Relaxed structures from a DFT study of one Ir atom on free-standing pristine monolayer 1T-HfS2

They can include metastable forms and reference structures, such as a clean host or a free molecule. Learned potentials proposed many of the starting structures, and made any amorphous part.

A slab (Hf16IrS32, net moment 3 μB), relaxed in r2SCAN+rVV10:
49
Lattice="14.5334 0 0 -7.2667 12.5863 0 0 0 17" pbc="T T F"
S 4.535 2.617 6.823
S 8.184 2.617 6.813
S 2.711 5.775 6.832
S 6.359 5.778 6.819
S 10 5.777 6.841
S 2.74 12.041 6.848
S -0.914 12.05 6.84
S 6.353 12.065 6.78
S 0.888 2.611 6.858
S 11.834 2.617 6.851
S -0.91 5.77 6.852
S -2.731 8.919 6.853
S 0.904 8.915 6.851
S 4.536 8.939 6.852
S 8.169 8.937 6.854
S -4.564 12.059 6.857
Hf 9.988 1.573 8.227
Hf 6.355 7.86 8.247
Hf 13.629 1.547 8.312
Hf 2.729 1.579 8.257
Hf 6.355 1.569 8.262
Hf 0.904 4.721 8.284
Hf 4.526 4.726 8.261
Hf 8.177 4.725 8.261
Hf 11.804 4.714 8.284
Hf -0.914 7.867 8.289
Hf 2.725 7.87 8.281
Hf 9.985 7.874 8.287
Hf -2.735 11.016 8.289
Hf 0.907 11.016 8.281
Hf 4.562 11.022 8.315
Hf 8.137 11.035 8.283
S 4.553 0.533 9.708
S 8.169 0.538 9.699
S -0.91 3.664 9.729
S 2.742 3.692 9.703
S 6.361 3.671 9.685
S 9.977 3.667 9.7
S -2.731 6.817 9.721
S 0.906 6.819 9.72
S 4.535 6.794 9.698
S 8.168 6.807 9.706
S -4.56 9.974 9.722
S -0.91 9.968 9.721
S 2.727 9.966 9.728
S 1.05 0.637 9.847
S 11.703 0.575 9.792
S 6.323 9.804 9.829
Ir 6.402 12.053 10.22

A slab (Hf16IrS32, net moment 3 μB), relaxed in r2SCAN+rVV10:
49
Lattice="14.5334 0 0 -7.2667 12.5863 0 0 0 17" pbc="T T F"
S 8.174 8.693 6.55
S -4.396 12.223 6.677
S 6.21 12.221 6.676
S 6.354 5.698 6.822
S 9.996 5.696 6.826
S -2.71 8.902 6.787
S 0.904 8.916 6.829
S 4.522 8.901 6.784
S -0.877 12.09 6.848
S 2.686 12.09 6.846
S 8.173 2.576 6.904
S -0.885 5.707 6.872
S 2.696 5.707 6.868
S 11.885 2.548 7.017
S 4.467 2.551 7.012
S 0.905 2.486 7.071
Hf 8.175 10.991 7.475
Hf -0.911 7.84 8.247
Hf 2.72 7.843 8.243
Hf 6.358 7.829 8.178
Hf 9.984 7.833 8.177
Hf -2.713 11.013 8.192
Hf 4.526 11.013 8.185
Hf 4.533 4.675 8.301
Hf 8.173 4.704 8.292
Hf 11.812 4.672 8.308
Hf 0.906 11.002 8.305
Hf 6.356 1.565 8.357
Hf 9.998 1.566 8.355
Hf 0.906 4.692 8.371
Hf -0.833 1.462 8.601
Hf 2.657 1.475 8.59
S -4.699 10.028 9.476
S 6.5 10.023 9.478
S 0.907 6.843 9.724
S 8.173 6.849 9.654
S -2.772 6.865 9.671
S 4.583 6.864 9.668
S -0.946 9.942 9.678
S 2.757 9.941 9.674
S 4.581 0.401 9.8
S 11.762 0.396 9.8
S 8.173 0.48 9.78
S 6.373 3.675 9.762
S 9.974 3.673 9.764
S -0.956 3.751 9.822
S 2.773 3.758 9.819
Ir -6.376 11.739 9.845
S 0.921 1.276 10.45

A slab (Hf16IrS32, net moment 3 μB), relaxed in r2SCAN+rVV10:
49
Lattice="14.5334 0 0 -7.2667 12.5863 0 0 0 17" pbc="T T F"
S 8.252 8.669 6.79
S -4.329 12.187 6.756
S 6.176 12.261 6.791
S 6.353 5.732 7.031
S 9.974 5.723 7.046
S -0.904 5.771 7.01
S 2.736 5.757 7.023
S 0.903 8.935 7.023
S 4.558 8.927 6.996
S 2.688 12.079 7.032
S 0.92 2.559 7.072
S 4.491 2.59 7.129
S 8.135 2.598 7.07
S 11.765 2.629 7.054
S -2.771 8.958 7.064
S -0.962 12.038 7.126
Hf 8.154 11.008 7.468
Hf 0.916 4.726 8.449
Hf 11.802 4.713 8.448
Hf 6.37 7.834 8.406
Hf -0.902 7.876 8.446
Hf 2.732 7.872 8.433
Hf 4.514 11.041 8.406
Hf 6.306 1.545 8.505
Hf 9.953 1.573 8.502
Hf 13.598 1.61 8.494
Hf 4.517 4.664 8.499
Hf 8.154 4.69 8.498
Hf 10.015 7.816 8.477
Hf 0.843 11.021 8.5
Hf 2.606 1.439 8.611
Hf -2.908 10.984 8.603
S 6.658 10.14 9.556
Ir -5.711 11.407 9.785
S 8.166 0.516 9.95
S 11.811 0.483 9.893
S -0.929 3.719 9.888
S 2.7 3.696 9.923
S 6.347 3.671 9.948
S 9.985 3.67 9.927
S -2.7 6.784 9.883
S 0.921 6.828 9.881
S 8.143 6.842 9.886
S 4.577 6.872 9.868
S -0.906 9.933 9.919
S 2.786 9.97 9.869
S 4.515 0.508 10.003
S 0.762 0.932 10.244
S -4.288 9.647 10.218

A slab (Hf16IrS32, net moment 3 μB), relaxed in r2SCAN+rVV10:
49
Lattice="14.5334 0 0 -7.2667 12.5863 0 0 0 17" pbc="T T F"
S 11.641 2.72 6.55
S 1.145 2.656 6.676
S 6.448 11.84 6.676
S 8.135 2.64 6.825
S -0.887 5.777 6.786
S 2.792 5.771 6.848
S 9.955 5.793 6.824
S 0.934 8.901 6.829
S 4.573 8.857 6.848
S 2.73 12.04 6.786
S 6.342 5.777 6.905
S -2.741 8.955 6.869
S -0.95 12.056 6.87
S 4.465 2.578 7.016
S 8.174 9.002 7.015
S -4.635 12.116 7.07
Hf -0.902 1.569 7.475
Hf 9.989 1.58 8.178
Hf 0.94 4.718 8.189
Hf 11.8 4.721 8.177
Hf -0.904 7.867 8.244
Hf 0.91 11.01 8.245
Hf 4.558 10.986 8.191
Hf 6.34 1.577 8.305
Hf 8.185 4.714 8.293
Hf 2.741 7.857 8.306
Hf 9.98 7.88 8.303
Hf 4.557 4.703 8.358
Hf 6.378 7.859 8.357
Hf -2.726 11.013 8.371
Hf 2.619 1.549 8.597
Hf -6.388 11.111 8.595
S 11.964 0.611 9.477
S -0.906 3.499 9.478
S 8.262 0.525 9.669
S 10.044 3.641 9.654
S -2.682 6.743 9.669
S 0.895 6.785 9.676
S -0.861 9.937 9.723
S 2.747 9.991 9.676
S 4.66 0.51 9.82
Ir -0.252 1.2 9.845
S 6.393 3.669 9.765
S 2.661 3.757 9.801
S 4.528 6.825 9.781
S 8.194 6.788 9.764
S -4.468 9.866 9.82
S 6.254 9.976 9.801
S 1.581 0.131 10.45

A slab (Hf16IrS32, net moment 3 μB), relaxed in r2SCAN+rVV10:
49
Lattice="14.5334 0 0 -7.2667 12.5863 0 0 0 17" pbc="T T F"
S 1.229 2.712 6.709
S 11.499 2.705 6.701
S -0.908 5.806 6.842
S 2.798 5.818 6.935
S 9.908 5.816 6.924
S 8.147 2.596 7.04
S 6.347 5.769 7.018
S -2.769 8.948 6.964
S 0.948 8.946 6.965
S -0.916 12.045 7.016
S 4.543 2.591 7.061
S 4.56 8.974 7.112
S 8.15 8.974 7.114
S -4.654 12.036 7.117
S 2.825 12.03 7.103
S 6.356 11.985 7.157
Hf -0.9 1.955 7.527
Hf 0.963 4.819 8.289
Hf 11.745 4.808 8.273
Hf -0.915 7.887 8.309
Hf 4.547 4.706 8.444
Hf 8.158 4.709 8.434
Hf 2.763 7.903 8.448
Hf 9.95 7.897 8.44
Hf 0.908 11.006 8.444
Hf 2.673 1.54 8.515
Hf 9.99 1.546 8.474
Hf 6.342 1.57 8.461
Hf 6.353 7.856 8.488
Hf -2.728 11.009 8.452
Hf -6.365 11.038 8.739
Hf 4.557 11.05 8.73
Ir 13.674 0.496 9.514
S -0.914 3.542 9.456
S 2.636 3.711 9.825
S 10.066 3.706 9.805
S -2.682 6.773 9.777
S 0.858 6.783 9.785
S -0.91 9.915 9.846
S 4.565 0.51 9.89
S 8.156 0.516 9.88
S 6.356 3.679 9.896
S 4.508 6.779 9.902
S 8.201 6.775 9.895
S -4.445 9.877 9.965
S 2.629 9.896 9.961
S 6.351 9.805 10.062
S 11.463 0.433 10.229
S 1.312 0.387 10.299

A slab (Hf16IrS32, net moment 3 μB), relaxed in r2SCAN+rVV10:
49
Lattice="14.5334 0 0 -7.2667 12.5863 0 0 0 17" pbc="T T F"
S 6.118 12.217 6.446
S 11.414 2.938 6.51
S 1.165 2.727 6.807
S -0.919 5.889 6.844
S 2.707 12.056 6.891
S 8.041 2.65 7.031
S 2.846 5.809 6.981
S 0.942 8.935 6.958
S 9.832 5.899 7.077
S 4.729 8.816 7.061
S 4.448 2.523 7.233
S 6.358 5.765 7.202
S -2.843 9.014 7.204
S -1.064 12.031 7.161
Hf -1.107 1.991 7.409
S 8.221 9.033 7.58
S -5.1 11.947 7.576
Hf 9.906 1.635 8.216
Hf 4.654 11.063 8.179
Hf -2.775 4.828 8.271
Hf 0.919 4.774 8.251
Hf -0.889 7.879 8.377
Hf 2.742 7.899 8.434
Hf 0.966 11.029 8.4
Ir 0.003 0.003 8.498
Hf 6.293 1.559 8.596
Hf 4.519 4.689 8.565
Hf 8.15 4.711 8.62
Hf 6.342 7.812 8.747
Hf 10.036 7.761 8.726
Hf 2.608 1.526 8.821
Hf -2.65 10.955 8.775
S 12.371 0.638 9.423
S -0.962 3.556 9.419
Hf 8.366 10.597 9.59
S 8.326 0.558 9.834
S 10.104 3.572 9.791
S 0.903 6.823 9.795
S 2.812 10.066 9.764
S 2.533 3.772 9.939
S -2.571 6.689 9.921
S 6.32 3.653 10.038
S 4.414 6.779 10.018
S -0.782 9.939 9.963
S 4.557 0.532 10.108
S 8.181 6.697 10.154
S 6.096 9.859 10.193
S -4.152 9.651 10.486
S 1.149 0.37 10.554
